Relaxed point defects in Ag2ZnSnTe3S (Cm)

Each is one defect in a periodic cell, named by the atoms that it adds and removes. Nearby atoms may have rearranged, and its site needn't be the most stable one. Unless it was free, the lattice is the bulk crystal's, which may come from another functional.

Sn in place of one Zn atom (Ag12S6Sn7Te18Zn5, charge +2), relaxed in r2SCAN+rVV10:
48
Lattice="4.1788 8.6556 -6.3811 4.2392 8.6556 6.3756 8.418 -8.6556 -0.0055" pbc="T T T"
S 12.557 -0.001 -4.828
S 8.436 4.33 -4.796
Zn 10.368 4.325 -3.456
Sn 6.381 4.219 -3.439
Sn 6.191 8.656 -3.396
Sn 10.479 -0.008 -3.315
Te 10.512 -2.285 -1.778
Te 6.321 -2.051 -1.772
Te 6.33 2.038 -1.756
Te 2.082 2.267 -1.786
Te 10.508 2.281 -1.794
Te 10.48 6.375 -1.78
Te 14.671 6.619 -1.769
Te 10.478 10.936 -1.793
Te 6.314 6.453 -1.691
Te 6.296 10.848 -1.675
Ag 4.214 -2.462 -0.056
Ag 4.202 2.449 -0.059
Ag 8.404 15.389 -0.057
Ag 8.42 -6.715 -0.029
Ag 8.433 -1.92 -0.003
Ag 8.455 1.915 0.013
Ag 12.588 6.24 0.008
Ag 4.151 6.26 0.049
Ag 8.468 10.586 0.045
Ag 12.595 11.07 -0.02
Ag 12.537 2.406 0.052
Ag 8.468 6.728 0.061
Te 4.254 0 1.283
Te 12.542 8.662 1.347
Te 8.358 -4.329 1.357
Te 12.582 0.003 1.376
Te 8.363 4.315 1.378
Te 8.342 13.015 1.358
S 8.494 -0.004 1.593
S 4.266 4.314 1.594
S 12.657 4.337 1.609
S 8.457 8.666 1.611
Zn 10.422 0.025 2.942
Zn 6.203 4.345 2.932
Zn 14.589 4.316 2.932
Zn 10.385 8.641 2.937
Sn 10.619 4.329 3.03
Sn 2.207 4.422 2.952
Sn 6.418 8.653 3.024
Sn 6.516 -0.004 3.069
Te 10.518 2.067 4.619
Te 6.323 6.389 4.601
